Relaxed structures from a DFT study of these cases:
- perovskite SrTiO3 with 5 Hf for Ti in 8 formula units; one quasi-random cell, stress-free
- perovskite SrHfO3; stress-free

They can include metastable forms, forms that only their symmetry keeps from distorting, and reference structures, such as a clean host or a free molecule. Many lattices were held, and may come from another functional. Learned potentials proposed many of the starting structures, and made any amorphous part.

A crystal, started in the perovskite structure (5 Hf, 24 O, 8 Sr and 3 Ti atoms), relaxed in PBEsol with the lattice free:
40
Lattice="8.0181 0.0018 -0.0001 0.0018 8.0102 -0.0039 -0.0001 -0.0039 8.028" pbc="T T T"
O 1.787 1.898 0.019
Sr 3.872 8.001 0.044
Sr 0.082 0.009 0.116
O 5.896 8.008 1.513
O 3.947 2.159 1.749
O 3.943 5.809 1.84
O 1.841 3.969 1.881
Hf 6.019 2.008 1.981
Ti 2.002 2.116 1.969
Hf 6.012 6.011 1.965
O 0.076 6.143 2.026
O 2.182 7.957 2.038
Ti 2.024 6.107 2.07
O 0.078 1.798 2.182
O 6.148 4.009 2.429
O 2.242 2.099 3.913
Sr 0.143 4.071 3.929
Sr 3.937 4.056 3.876
O 2.112 5.906 3.919
Sr 8.001 0.008 4.037
O 5.807 1.573 3.979
O 5.921 6.442 3.967
Sr 3.871 8.001 4.047
O 5.666 4.02 5.629
O 0.017 2.328 5.715
O 1.747 7.958 5.843
O 0.079 5.725 5.852
Hf 2.009 2.019 5.986
Hf 6.022 2.016 5.994
Hf 6.02 6.023 5.984
O 2.288 4.073 6.079
Ti 2.004 6.034 6.088
O 3.946 6.318 6.077
O 4.007 1.686 6.242
O 6.393 0.006 6.342
O 1.91 6.108 7.949
O 6.243 2.44 8.003
Sr 4.024 4.028 7.96
Sr 0.137 4.074 7.972
O 6.109 5.578 7.985

A crystal, started in the perovskite structure (5 Hf, 24 O, 8 Sr and 3 Ti atoms), relaxed in r2SCAN+rVV10 with the lattice free:
40
Lattice="8.0352 0.0053 0.0075 0.0053 8.016 -0.0072 0.0075 -0.0072 8.0299" pbc="T T T"
O 1.799 1.935 0.02
Sr 3.914 7.999 0.02
Sr 0.096 0.009 0.09
O 5.939 8.018 1.528
O 3.958 2.123 1.761
O 1.894 3.976 1.905
O 3.957 5.865 1.923
O 0.08 6.103 1.947
Hf 6.033 2.012 1.985
Ti 2.01 2.109 1.975
Hf 6.032 6.019 1.969
O 2.145 7.967 2.017
Ti 2.024 6.106 2.061
O 0.079 1.845 2.176
O 6.137 4.015 2.42
O 2.244 2.065 3.917
Sr 3.936 4.062 3.901
O 2.047 5.94 3.923
Sr 0.021 0.018 4.024
O 5.834 1.579 3.984
Sr 0.113 4.078 3.952
O 6.025 6.445 3.971
Sr 3.906 7.999 4.005
O 5.737 4.023 5.607
O 0.025 2.288 5.721
O 0.087 5.744 5.928
O 1.773 7.962 5.886
Hf 2.021 2.017 5.99
Hf 6.041 2.018 5.999
O 2.287 4.072 6.047
Hf 6.041 6.027 5.989
O 3.965 6.297 6.003
Ti 2.021 6.031 6.08
O 4.022 1.722 6.241
O 6.363 0.006 6.372
O 6.254 2.439 8.009
Sr 4.005 4.025 7.99
Sr 0.132 4.079 8.006
O 6.054 5.585 7.991
O 2 6.077 7.953

A crystal, started in the perovskite structure (5 Hf, 24 O, 8 Sr and 3 Ti atoms), relaxed in LDA with the lattice free:
40
Lattice="7.9546 0.0035 0.0022 0.0035 7.9301 -0.0076 0.0022 -0.0076 7.949" pbc="T T T"
O 1.763 1.882 0.021
Sr 3.835 7.916 0.046
Sr 0.089 0.002 0.118
O 5.855 7.93 1.471
O 3.916 2.14 1.723
O 3.912 5.755 1.818
Ti 1.988 2.08 1.949
O 1.832 3.942 1.865
Hf 5.966 5.952 1.945
Hf 5.973 1.988 1.961
Ti 2.007 6.033 2.033
O 0.077 6.084 2.014
O 2.163 7.89 2.016
O 0.079 1.783 2.171
O 6.096 3.97 2.432
Sr 3.9 4.013 3.826
O 5.756 1.535 3.941
O 2.235 2.078 3.873
Sr 0.153 4.027 3.877
O 2.101 5.85 3.89
O 5.871 6.4 3.928
Sr 7.936 0.004 4
Sr 3.833 7.914 4.005
O 0.019 2.32 5.65
O 5.599 3.978 5.564
O 0.083 5.651 5.79
O 1.723 7.875 5.784
Hf 1.995 1.995 5.926
Hf 5.976 1.994 5.935
Hf 5.976 5.96 5.924
O 2.286 4.033 6.019
Ti 1.993 5.968 6.01
O 3.917 6.267 6.024
O 3.977 1.652 6.193
O 6.366 0.005 6.292
O 6.202 2.437 7.925
Sr 0.152 4.029 7.884
Sr 3.998 3.984 7.876
O 6.07 5.498 7.906
O 1.895 6.044 7.88
